Relaxed structures: Al0.0625Ga0.9375As0.5Sb0.5/In0.0625Al0.9375As on InP(001)

Each layer is strained to the substrate's lattice, and an alloy is one quasirandom cell.

A superlattice of the two layers (Al24As34Ga22In2Sb14), relaxed in r2SCAN:
96
Lattice="8.3226 0 0 0 8.3226 0 0 0 34.1103" pbc="T T T"
Ga 4.225 0 0.698
Al 8.231 0.021 0.699
Ga 8.317 4.125 0.658
Ga 4.167 4.165 0.664
As 6.225 0.028 2.137
Sb 2.085 0.019 2.205
Sb 2.089 4.138 2.216
Sb 6.236 4.149 2.217
Ga 6.241 6.378 3.594
Ga 6.17 1.96 3.678
Ga 2.077 6.243 3.729
Ga 2.184 2.073 3.807
As 4.215 2.034 5.188
Sb 8.298 2.044 5.222
Sb 4.202 6.267 5.21
Sb 8.278 6.281 5.223
Ga 4.273 4.043 6.609
Ga 4.171 0.098 6.716
Ga 8.197 4.159 6.728
Ga 0 0.005 6.83
As 2.116 0.037 8.128
As 6.214 0.027 8.128
Sb 2.11 4.138 8.115
As 6.196 4.127 8.134
Ga 6.149 6.247 9.444
Ga 6.23 2.067 9.53
Ga 2.188 6.355 9.533
Ga 2.083 1.981 9.62
As 4.189 2.04 10.928
As 8.285 2.035 10.937
As 4.2 6.291 10.928
Sb 8.298 6.266 10.963
Ga 4.165 4.162 12.199
Ga 4.261 0.011 12.364
Ga 0 4.032 12.352
Al 8.191 0.124 12.473
Sb 2.143 4.116 13.832
Sb 6.183 4.134 13.828
Sb 2.112 0.041 13.873
As 6.19 0.054 13.904
Ga 2.103 6.228 15.343
Ga 6.209 6.326 15.265
Ga 6.101 2.025 15.398
Ga 2.241 2.089 15.478
Sb 8.312 2.156 16.812
Sb 8.297 6.168 16.814
Sb 4.179 6.257 16.906
As 4.191 2.066 16.973
Al 4.166 0.083 18.44
Al 4.184 4.078 18.405
In 0.006 0.006 18.489
Al 8.301 4.155 18.483
As 2.101 4.149 19.792
As 6.223 4.147 19.834
As 2.196 0.017 19.91
As 6.135 0.015 19.913
Al 2.097 2.103 21.213
Al 6.228 2.093 21.227
Al 2.115 6.224 21.183
Al 6.211 6.23 21.197
As 0.004 2.083 22.547
As 0.004 6.241 22.511
As 4.159 2.095 22.578
As 4.159 6.23 22.572
Al 4.159 0 23.91
Al 0.001 4.169 23.891
Al 4.161 4.163 23.91
Al 0.003 8.316 23.893
As 2.088 4.164 25.237
As 6.236 4.164 25.237
As 2.077 8.32 25.261
As 6.246 8.32 25.26
Al 2.094 2.095 26.594
Al 6.229 2.096 26.597
Al 2.094 6.228 26.597
Al 6.229 6.227 26.599
As 0.002 2.179 27.896
As 0.002 6.144 27.897
As 4.159 2.082 27.979
As 4.159 6.24 27.975
In 0 0 29.341
Al 0.006 4.162 29.343
Al 4.154 4.164 29.344
Al 4.16 8.318 29.339
As 2.08 4.164 30.725
As 6.241 4.164 30.69
As 2.179 8.318 30.787
As 6.142 8.317 30.783
Al 2.099 2.083 32.089
Al 6.22 2.101 32.062
Al 2.087 6.238 32.107
Al 6.235 6.219 32.08
As 4.173 2.087 33.435
As 8.306 2.062 33.393
As 4.175 6.238 33.436
As 8.308 6.248 33.443
